Relaxed structures from a DFT study of aniline adsorbed on bare α-MoO3(010)

They can include metastable forms and reference structures, such as a clean host or a free molecule. Learned potentials proposed many of the starting structures, and made any amorphous part.

A slab (C6H7Mo18NO54), relaxed in r2SCAN+rVV10 with the first 27 atoms held:
86
Lattice="11.0355 0 0 0 11.7096 0 0 0 27" pbc="T T F"
O 2.753 3.767 5
O 6.432 3.767 5
O 10.111 3.767 5
O 2.753 7.671 5
O 6.432 7.671 5
O 10.111 7.671 5
O 2.753 11.574 5
O 6.432 11.574 5
O 10.111 11.574 5
Mo 2.754 3.602 6.657
Mo 6.432 3.602 6.657
Mo 10.111 3.602 6.657
Mo 2.754 7.505 6.657
Mo 6.432 7.505 6.657
Mo 10.111 7.505 6.657
Mo 2.754 11.409 6.657
Mo 6.432 11.409 6.657
Mo 10.111 11.409 6.657
O 2.754 1.868 6.876
O 6.432 1.868 6.876
O 10.111 1.868 6.876
O 2.754 5.771 6.876
O 6.432 5.771 6.876
O 10.111 5.771 6.876
O 2.754 9.674 6.876
O 6.432 9.674 6.876
O 10.111 9.674 6.876
O 0.915 3.894 7.198
O 4.592 3.897 7.198
O 8.27 3.9 7.199
O 0.914 7.799 7.192
O 4.594 7.799 7.195
O 8.271 7.8 7.197
O 0.912 11.708 7.196
O 4.596 11.705 7.187
O 8.274 11.704 7.199
O 2.762 0.004 8.995
O 6.434 0.003 9.025
O 10.111 0.001 9.042
O 2.747 3.906 9.046
O 6.434 3.904 9.029
O 10.107 3.906 9.009
O 2.755 7.803 9.028
O 6.434 7.809 9.031
O 10.107 7.808 9.023
O 4.595 2.023 9.344
O 8.271 2.018 9.328
O 0.914 5.921 9.339
O 0.92 9.821 9.325
O 4.592 9.829 9.349
O 0.914 2.026 9.389
O 4.595 5.92 9.36
O 8.269 5.921 9.368
O 8.27 9.836 9.366
Mo 0.927 0.272 9.553
Mo 4.593 0.278 9.562
Mo 8.273 0.278 9.566
Mo 0.905 4.18 9.57
Mo 4.59 4.176 9.574
Mo 8.27 4.178 9.555
Mo 0.913 8.083 9.562
Mo 4.592 8.085 9.57
Mo 8.272 8.089 9.572
O 1.006 0.062 11.207
O 4.582 0.126 11.225
O 8.25 0.159 11.24
O 4.596 4.015 11.236
O 8.307 3.985 11.221
O 0.849 4.053 11.239
O 0.901 7.937 11.225
O 4.59 7.933 11.232
O 8.283 7.927 11.233
H 8.925 1.754 12.768
H 10.023 3.073 12.758
N 9.814 2.133 13.051
C 10.797 1.313 13.489
H 1.271 2.855 13.501
H 9.526 11.28 13.582
C 1.066 1.81 13.697
C 10.528 11.659 13.744
C 2.069 0.956 14.102
H 3.073 1.338 14.233
C 0.509 10.824 14.157
H 0.3 9.775 14.328
C 1.804 11.313 14.328
H 2.601 10.647 14.632

A slab (C6H7Mo18NO54), relaxed in r2SCAN+rVV10 with the first 27 atoms held:
86
Lattice="11.0355 0 0 0 11.7096 0 0 0 27" pbc="T T F"
O 2.753 3.767 5
O 6.432 3.767 5
O 10.111 3.767 5
O 2.753 7.671 5
O 6.432 7.671 5
O 10.111 7.671 5
O 2.753 11.574 5
O 6.432 11.574 5
O 10.111 11.574 5
Mo 2.754 3.602 6.657
Mo 6.432 3.602 6.657
Mo 10.111 3.602 6.657
Mo 2.754 7.505 6.657
Mo 6.432 7.505 6.657
Mo 10.111 7.505 6.657
Mo 2.754 11.409 6.657
Mo 6.432 11.409 6.657
Mo 10.111 11.409 6.657
O 2.754 1.868 6.876
O 6.432 1.868 6.876
O 10.111 1.868 6.876
O 2.754 5.771 6.876
O 6.432 5.771 6.876
O 10.111 5.771 6.876
O 2.754 9.674 6.876
O 6.432 9.674 6.876
O 10.111 9.674 6.876
O 0.916 3.899 7.2
O 4.594 3.897 7.198
O 8.271 3.894 7.198
O 0.915 7.8 7.197
O 4.592 7.799 7.195
O 8.272 7.799 7.192
O 0.912 11.704 7.2
O 4.59 11.705 7.186
O 8.274 11.708 7.196
O 2.753 0.003 9.023
O 6.424 0.003 8.995
O 10.111 0 9.043
O 2.752 3.904 9.03
O 6.439 3.906 9.045
O 10.115 3.906 9.009
O 2.752 7.809 9.032
O 6.431 7.803 9.028
O 10.114 7.808 9.023
O 0.915 2.017 9.332
O 4.591 2.023 9.344
O 8.273 5.921 9.34
O 4.594 9.828 9.349
O 8.266 9.822 9.326
O 8.273 2.026 9.385
O 0.917 5.921 9.369
O 4.591 5.92 9.36
O 0.916 9.835 9.364
Mo 0.914 0.277 9.565
Mo 4.593 0.278 9.562
Mo 8.26 0.273 9.553
Mo 0.915 4.178 9.556
Mo 4.596 4.176 9.574
Mo 8.28 4.18 9.57
Mo 0.914 8.089 9.572
Mo 4.594 8.085 9.57
Mo 8.273 8.084 9.562
O 4.603 0.126 11.224
O 8.18 0.067 11.207
O 0.942 0.152 11.239
O 0.877 3.986 11.222
O 4.59 4.015 11.236
O 8.336 4.05 11.239
O 0.903 7.929 11.233
O 4.596 7.933 11.232
O 8.285 7.938 11.226
H 0.299 1.69 12.776
H 10.27 3.035 12.78
N 10.457 2.089 13.068
C 9.454 1.287 13.496
H 7.98 2.862 13.516
H 10.686 11.224 13.577
C 8.161 1.811 13.704
C 9.692 11.625 13.74
C 7.138 0.976 14.099
C 8.656 10.809 14.143
H 6.142 1.38 14.23
H 8.841 9.755 14.306
C 7.372 11.326 14.315
H 6.558 10.675 14.611

A slab (C6H7Mo18NO54), relaxed in r2SCAN+rVV10 with the first 27 atoms held:
86
Lattice="11.0355 0 0 0 11.7096 0 0 0 27" pbc="T T F"
O 2.753 3.767 5
O 6.432 3.767 5
O 10.111 3.767 5
O 2.753 7.671 5
O 6.432 7.671 5
O 10.111 7.671 5
O 2.753 11.574 5
O 6.432 11.574 5
O 10.111 11.574 5
Mo 2.754 3.602 6.657
Mo 6.432 3.602 6.657
Mo 10.111 3.602 6.657
Mo 2.754 7.505 6.657
Mo 6.432 7.505 6.657
Mo 10.111 7.505 6.657
Mo 2.754 11.409 6.657
Mo 6.432 11.409 6.657
Mo 10.111 11.409 6.657
O 2.754 1.868 6.876
O 6.432 1.868 6.876
O 10.111 1.868 6.876
O 2.754 5.771 6.876
O 6.432 5.771 6.876
O 10.111 5.771 6.876
O 2.754 9.674 6.876
O 6.432 9.674 6.876
O 10.111 9.674 6.876
O 0.915 3.9 7.192
O 4.593 3.897 7.197
O 8.271 3.897 7.195
O 0.914 7.801 7.199
O 4.594 7.8 7.196
O 8.272 7.798 7.198
O 0.917 11.703 7.192
O 4.592 11.707 7.204
O 8.269 11.703 7.189
O 6.429 0.003 9.021
O 10.108 0 9.004
O 2.757 3.909 9.025
O 6.428 3.906 9.031
O 10.113 3.907 9.029
O 2.756 7.808 9.015
O 6.428 7.806 9.036
O 10.116 7.809 9.04
O 2.756 11.705 9.032
O 0.925 2.033 9.33
O 4.592 9.823 9.332
O 8.271 9.823 9.344
O 4.587 2.019 9.37
O 8.271 2.018 9.352
O 0.919 5.925 9.352
O 4.591 5.931 9.36
O 8.271 5.922 9.36
O 0.92 9.823 9.36
Mo 0.905 0.291 9.549
Mo 4.593 0.277 9.555
Mo 8.272 0.271 9.564
Mo 0.915 4.181 9.569
Mo 4.592 4.187 9.571
Mo 8.272 4.175 9.573
Mo 0.919 8.082 9.567
Mo 4.592 8.084 9.562
Mo 8.273 8.079 9.574
O 0.84 0.146 11.21
O 4.617 0.079 11.223
O 8.277 0.108 11.225
O 0.919 4.021 11.231
O 4.587 4.026 11.233
O 8.273 4.016 11.233
O 0.958 7.918 11.234
O 8.273 7.938 11.237
O 4.561 7.952 11.233
H 2.919 8.897 12.842
H 3.998 10.229 12.78
N 3.124 9.847 13.104
H 3.397 0.718 13.549
C 2.137 10.674 13.523
H 0.639 9.123 13.597
C 2.399 0.337 13.73
C 0.839 10.176 13.759
C 1.38 1.179 14.123
C 10.869 11.036 14.145
C 0.09 0.688 14.323
H 1.584 2.234 14.259
H 9.867 10.653 14.297
H 10.328 1.36 14.612

A slab (C6H7Mo18NO54), relaxed in r2SCAN+rVV10 with the first 27 atoms held:
86
Lattice="11.0355 0 0 0 11.7096 0 0 0 27" pbc="T T F"
O 2.753 3.767 5
O 6.432 3.767 5
O 10.111 3.767 5
O 2.753 7.671 5
O 6.432 7.671 5
O 10.111 7.671 5
O 2.753 11.574 5
O 6.432 11.574 5
O 10.111 11.574 5
Mo 2.754 3.602 6.657
Mo 6.432 3.602 6.657
Mo 10.111 3.602 6.657
Mo 2.754 7.505 6.657
Mo 6.432 7.505 6.657
Mo 10.111 7.505 6.657
Mo 2.754 11.409 6.657
Mo 6.432 11.409 6.657
Mo 10.111 11.409 6.657
O 2.754 1.868 6.876
O 6.432 1.868 6.876
O 10.111 1.868 6.876
O 2.754 5.771 6.876
O 6.432 5.771 6.876
O 10.111 5.771 6.876
O 2.754 9.674 6.876
O 6.432 9.674 6.876
O 10.111 9.674 6.876
O 0.915 3.894 7.198
O 4.592 3.897 7.201
O 8.272 3.898 7.196
O 0.915 7.8 7.193
O 4.593 7.801 7.192
O 8.271 7.8 7.194
O 0.916 11.706 7.198
O 4.591 11.708 7.197
O 8.272 11.704 7.189
O 2.756 0.002 9.043
O 6.433 0 9.003
O 10.107 0.006 9.024
O 2.76 3.906 9.035
O 6.427 3.904 9.012
O 10.11 3.904 9.038
O 2.756 7.806 9.023
O 6.432 7.808 9.024
O 10.109 7.806 9.028
O 8.265 2.021 9.337
O 0.916 5.92 9.34
O 4.595 5.929 9.34
O 0.913 9.825 9.346
O 4.594 9.83 9.334
O 0.92 2.024 9.375
O 4.594 2.026 9.372
O 8.268 5.919 9.36
O 8.27 9.83 9.352
Mo 0.91 0.274 9.572
Mo 4.598 0.28 9.558
Mo 8.267 0.277 9.561
Mo 0.914 4.178 9.575
Mo 4.596 4.191 9.555
Mo 8.269 4.175 9.565
Mo 0.915 8.082 9.565
Mo 4.593 8.092 9.561
Mo 8.272 8.086 9.568
O 0.861 0.098 11.231
O 4.666 0.09 11.219
O 8.238 0.134 11.226
O 0.914 4.049 11.241
O 4.625 4.044 11.228
O 8.24 4.002 11.228
O 0.919 7.924 11.226
O 4.593 7.937 11.223
O 8.269 7.93 11.229
H 5.375 2.928 12.925
H 3.068 3.524 13.227
H 5.989 1.377 13.313
N 5.253 2.056 13.418
C 2.895 2.502 13.541
C 3.99 1.622 13.665
H 0.784 2.735 13.699
C 1.619 2.055 13.813
C 3.76 0.29 14.07
H 4.598 11.317 14.144
C 1.398 0.738 14.218
C 2.477 11.572 14.341
H 0.392 0.391 14.416
H 2.309 10.544 14.638

A slab (C6H7Mo18NO54), relaxed in r2SCAN+rVV10 with the first 27 atoms held:
86
Lattice="11.0355 0 0 0 11.7096 0 0 0 27" pbc="T T F"
O 2.753 3.767 5
O 6.432 3.767 5
O 10.111 3.767 5
O 2.753 7.671 5
O 6.432 7.671 5
O 10.111 7.671 5
O 2.753 11.574 5
O 6.432 11.574 5
O 10.111 11.574 5
Mo 2.754 3.602 6.657
Mo 6.432 3.602 6.657
Mo 10.111 3.602 6.657
Mo 2.754 7.505 6.657
Mo 6.432 7.505 6.657
Mo 10.111 7.505 6.657
Mo 2.754 11.409 6.657
Mo 6.432 11.409 6.657
Mo 10.111 11.409 6.657
O 2.754 1.868 6.876
O 6.432 1.868 6.876
O 10.111 1.868 6.876
O 2.754 5.771 6.876
O 6.432 5.771 6.876
O 10.111 5.771 6.876
O 2.754 9.674 6.876
O 6.432 9.674 6.876
O 10.111 9.674 6.876
O 0.915 3.893 7.201
O 4.591 3.896 7.198
O 8.27 3.899 7.2
O 0.914 7.797 7.192
O 4.594 7.799 7.194
O 8.271 7.799 7.197
O 0.913 11.707 7.197
O 4.596 11.704 7.187
O 8.273 11.703 7.199
O 2.761 0.007 8.996
O 6.434 0.005 9.028
O 10.11 0.004 9.035
O 2.745 3.907 9.045
O 6.433 3.906 9.029
O 10.108 3.909 9.005
O 2.755 7.805 9.026
O 6.434 7.812 9.031
O 10.107 7.81 9.022
O 4.595 2.02 9.349
O 8.272 2.014 9.33
O 0.919 9.819 9.322
O 0.911 2.018 9.389
O 0.913 5.917 9.351
O 4.595 5.917 9.363
O 8.268 5.918 9.371
O 4.592 9.827 9.353
O 8.27 9.835 9.371
Mo 0.926 0.261 9.55
Mo 4.593 0.271 9.566
Mo 8.273 0.271 9.566
Mo 0.905 4.172 9.569
Mo 4.59 4.17 9.576
Mo 8.27 4.172 9.553
Mo 0.913 8.077 9.562
Mo 4.592 8.08 9.572
Mo 8.272 8.084 9.573
O 0.992 0.052 11.206
O 4.579 0.124 11.23
O 8.265 0.16 11.243
O 0.84 4.035 11.241
O 4.593 4.012 11.239
O 8.313 3.98 11.22
O 0.902 7.941 11.228
O 4.589 7.93 11.234
O 8.284 7.925 11.235
H 10.129 3.075 12.646
H 8.983 1.792 12.668
N 9.883 2.147 12.952
C 10.815 1.318 13.462
H 1.338 2.814 13.464
H 9.481 11.331 13.566
C 1.095 1.784 13.695
C 10.488 11.682 13.754
C 2.053 0.913 14.16
C 0.427 10.831 14.223
H 3.067 1.264 14.307
H 0.182 9.795 14.419
C 1.733 11.286 14.42
H 2.498 10.604 14.767

A slab (C6H7Mo18NO54), relaxed in r2SCAN+rVV10 with the first 27 atoms held:
86
Lattice="11.0355 0 0 0 11.7096 0 0 0 27" pbc="T T F"
O 2.753 3.767 5
O 6.432 3.767 5
O 10.111 3.767 5
O 2.753 7.671 5
O 6.432 7.671 5
O 10.111 7.671 5
O 2.753 11.574 5
O 6.432 11.574 5
O 10.111 11.574 5
Mo 2.754 3.602 6.657
Mo 6.432 3.602 6.657
Mo 10.111 3.602 6.657
Mo 2.754 7.505 6.657
Mo 6.432 7.505 6.657
Mo 10.111 7.505 6.657
Mo 2.754 11.409 6.657
Mo 6.432 11.409 6.657
Mo 10.111 11.409 6.657
O 2.754 1.868 6.876
O 6.432 1.868 6.876
O 10.111 1.868 6.876
O 2.754 5.771 6.876
O 6.432 5.771 6.876
O 10.111 5.771 6.876
O 2.754 9.674 6.876
O 6.432 9.674 6.876
O 10.111 9.674 6.876
O 0.915 3.899 7.192
O 4.593 3.896 7.197
O 8.271 3.896 7.195
O 0.914 7.8 7.198
O 4.594 7.8 7.196
O 8.272 7.797 7.198
O 0.917 11.702 7.193
O 4.592 11.706 7.206
O 8.269 11.702 7.189
O 2.756 0 9.029
O 6.427 0.004 9.022
O 10.109 0.003 9.003
O 2.757 3.909 9.023
O 6.428 3.908 9.029
O 10.113 3.909 9.027
O 2.756 7.809 9.008
O 6.428 7.81 9.037
O 10.118 7.811 9.041
O 0.923 2.027 9.335
O 4.59 9.82 9.339
O 8.271 9.819 9.348
O 4.588 2.015 9.374
O 8.27 2.013 9.356
O 0.92 5.923 9.357
O 4.591 5.929 9.361
O 8.271 5.92 9.365
O 0.921 9.82 9.357
Mo 0.905 0.282 9.547
Mo 4.593 0.27 9.556
Mo 8.271 0.262 9.566
Mo 0.915 4.175 9.569
Mo 4.592 4.181 9.571
Mo 8.272 4.167 9.574
Mo 0.922 8.075 9.565
Mo 4.592 8.076 9.561
Mo 8.274 8.07 9.577
O 0.845 0.133 11.21
O 4.607 0.077 11.228
O 8.279 0.104 11.229
O 0.92 4.014 11.232
O 4.586 4.022 11.233
O 8.274 4.011 11.236
O 0.973 7.92 11.235
O 4.552 7.944 11.234
O 8.275 7.936 11.242
H 2.933 8.899 12.736
H 3.967 10.272 12.68
N 3.11 9.853 13.009
C 2.124 10.626 13.505
H 3.337 0.704 13.556
H 0.674 9.026 13.557
C 2.357 0.289 13.76
C 0.847 10.075 13.762
C 1.33 1.082 14.217
C 10.869 10.889 14.212
C 0.06 0.541 14.437
H 1.503 2.137 14.386
H 9.883 10.472 14.378
H 10.287 1.176 14.774
